Relaxed structures: CdB2O4

A uniaxial stress strained CdB2O4 along [100]. Positive strain is tensile. Indices refer to the conventional cell of the ordered crystal (Cccm). The atoms and the rest of the lattice relaxed, so that the only stress is the imposed one.

CdB2O4 (Cccm), relaxed in r2SCAN+D3(BJ)-ATM:
{"group": "Cccm", "cell": {"a": 4.029, "b": 8.035, "c": 8.051}, "sites": [["B", "8l", 0.0003, 0.2578, 0.5], ["Cd", "4a", 0, 0, 0.25], ["O", "8k", 0.25, 0.25, 0.3655], ["O", "8l", 0.2406, 0.1154, 0]]}

CdB2O4 (Cccm), -1.6% uniaxial strain along [100], relaxed in r2SCAN:
{"group": "Cccm", "cell": {"a": 3.97, "b": 8.083, "c": 8.097}, "sites": [["B", "8l", 0.0003, 0.2575, 0.5], ["Cd", "4a", 0, 0, 0.25], ["O", "8k", 0.25, 0.25, 0.3655], ["O", "8l", 0.2408, 0.1155, 0]]}

CdB2O4 (Cccm), -1.6% uniaxial strain along [100], relaxed in PBEsol:
{"group": "Cccm", "cell": {"a": 3.978, "b": 8.068, "c": 8.076}, "sites": [["B", "8l", 0.0003, 0.2576, 0.5], ["Cd", "4a", 0, 0, 0.25], ["O", "8k", 0.25, 0.25, 0.3648], ["O", "8l", 0.2399, 0.1149, 0]]}

CdB2O4 (Cccm), -1.6% uniaxial strain along [100], relaxed in r2SCAN+D3(BJ)-ATM:
{"group": "Cccm", "cell": {"a": 3.965, "b": 8.059, "c": 8.073}, "sites": [["B", "8l", 0.0003, 0.2575, 0.5], ["Cd", "4a", 0, 0, 0.25], ["O", "8k", 0.25, 0.25, 0.3652], ["O", "8l", 0.2409, 0.1151, 0]]}

CdB2O4 (Cccm), -0.8% uniaxial strain along [100], relaxed in r2SCAN:
{"group": "Cccm", "cell": {"a": 4.002, "b": 8.071, "c": 8.085}, "sites": [["B", "8l", 0.0003, 0.2576, 0.5], ["Cd", "4a", 0, 0, 0.25], ["O", "8k", 0.25, 0.25, 0.3657], ["O", "8l", 0.2406, 0.1156, 0]]}

CdB2O4 (Cccm), -0.8% uniaxial strain along [100], relaxed in PBEsol:
{"group": "Cccm", "cell": {"a": 4.011, "b": 8.056, "c": 8.064}, "sites": [["B", "8l", 0.0004, 0.2577, 0.5], ["Cd", "4a", 0, 0, 0.25], ["O", "8k", 0.25, 0.25, 0.3649], ["O", "8l", 0.2398, 0.1151, 0]]}

CdB2O4 (Cccm), -0.8% uniaxial strain along [100], relaxed in r2SCAN+D3(BJ)-ATM:
{"group": "Cccm", "cell": {"a": 3.997, "b": 8.047, "c": 8.062}, "sites": [["B", "8l", 0.0003, 0.2577, 0.5], ["Cd", "4a", 0, 0, 0.25], ["O", "8k", 0.25, 0.25, 0.3653], ["O", "8l", 0.2408, 0.1153, 0]]}

CdB2O4 (Cccm), +0.8% uniaxial strain along [100], relaxed in r2SCAN:
{"group": "Cccm", "cell": {"a": 4.067, "b": 8.049, "c": 8.064}, "sites": [["B", "8l", 0.0003, 0.2578, 0.5], ["Cd", "4a", 0, 0, 0.25], ["O", "8k", 0.25, 0.25, 0.3659], ["O", "8l", 0.2403, 0.1159, 0]]}

CdB2O4 (Cccm), +0.8% uniaxial strain along [100], relaxed in PBEsol:
{"group": "Cccm", "cell": {"a": 4.075, "b": 8.034, "c": 8.042}, "sites": [["B", "8l", 0.0004, 0.2579, 0.5], ["Cd", "4a", 0, 0, 0.25], ["O", "8k", 0.25, 0.25, 0.3652], ["O", "8l", 0.2395, 0.1154, 0]]}

CdB2O4 (Cccm), +0.8% uniaxial strain along [100], relaxed in r2SCAN+D3(BJ)-ATM:
{"group": "Cccm", "cell": {"a": 4.061, "b": 8.024, "c": 8.04}, "sites": [["B", "8l", 0.0004, 0.2579, 0.5], ["Cd", "4a", 0, 0, 0.25], ["O", "8k", 0.25, 0.25, 0.3656], ["O", "8l", 0.2405, 0.1155, 0]]}

CdB2O4 (Cccm), +1.6% uniaxial strain along [100], relaxed in r2SCAN:
{"group": "Cccm", "cell": {"a": 4.099, "b": 8.039, "c": 8.054}, "sites": [["B", "8l", 0.0004, 0.2579, 0.5], ["Cd", "4a", 0, 0, 0.25], ["O", "8k", 0.25, 0.25, 0.366], ["O", "8l", 0.2402, 0.116, 0]]}

CdB2O4 (Cccm), +1.6% uniaxial strain along [100], relaxed in PBEsol:
{"group": "Cccm", "cell": {"a": 4.108, "b": 8.024, "c": 8.031}, "sites": [["B", "8l", 0.0004, 0.258, 0.5], ["Cd", "4a", 0, 0, 0.25], ["O", "8k", 0.25, 0.25, 0.3653], ["O", "8l", 0.2393, 0.1155, 0]]}

CdB2O4 (Cccm), +1.6% uniaxial strain along [100], relaxed in r2SCAN+D3(BJ)-ATM:
{"group": "Cccm", "cell": {"a": 4.094, "b": 8.014, "c": 8.03}, "sites": [["B", "8l", 0.0004, 0.258, 0.5], ["Cd", "4a", 0, 0, 0.25], ["O", "8k", 0.25, 0.25, 0.3657], ["O", "8l", 0.2403, 0.1156, 0]]}

CdB2O4 (Cccm), +1.6% uniaxial strain along [100], other dimensions held, relaxed in r2SCAN:
{"group": "Cccm", "cell": {"a": 4.099, "b": 8.06, "c": 8.074}, "sites": [["B", "8l", 0.0003, 0.2578, 0.5], ["Cd", "4a", 0, 0, 0.25], ["O", "8k", 0.25, 0.25, 0.3663], ["O", "8l", 0.2401, 0.1163, 0]]}

CdB2O4 (Cccm), +1.6% uniaxial strain along [100], other dimensions held, relaxed in PBEsol:
{"group": "Cccm", "cell": {"a": 4.108, "b": 8.045, "c": 8.053}, "sites": [["B", "8l", 0.0004, 0.2579, 0.5], ["Cd", "4a", 0, 0, 0.25], ["O", "8k", 0.25, 0.25, 0.3656], ["O", "8l", 0.2392, 0.1158, 0]]}

CdB2O4 (Cccm), +1.6% uniaxial strain along [100], other dimensions held, relaxed in r2SCAN+D3(BJ)-ATM:
{"group": "Cccm", "cell": {"a": 4.094, "b": 8.036, "c": 8.051}, "sites": [["B", "8l", 0.0004, 0.2579, 0.5], ["Cd", "4a", 0, 0, 0.25], ["O", "8k", 0.25, 0.25, 0.366], ["O", "8l", 0.2402, 0.1159, 0]]}
